Relaxed crystal structures

KScS2 (P63/mmc), relaxed in r2SCAN+rVV10:
{"group": "P6_3/mmc", "cell": {"a": 3.805, "c": 14.469}, "sites": [["Sc", "2a", 0, 0, 0], ["K", "2d", "1/3", "2/3", 0.75], ["S", "4f", "1/3", "2/3", 0.097]]}

KTaN2 (P63/mmc), relaxed in r2SCAN+rVV10:
{"group": "P6_3/mmc", "cell": {"a": 3.145, "c": 12.632}, "sites": [["Ta", "2a", 0, 0, 0], ["K", "2d", "1/3", "2/3", 0.75], ["N", "4f", "1/3", "2/3", 0.0853]]}
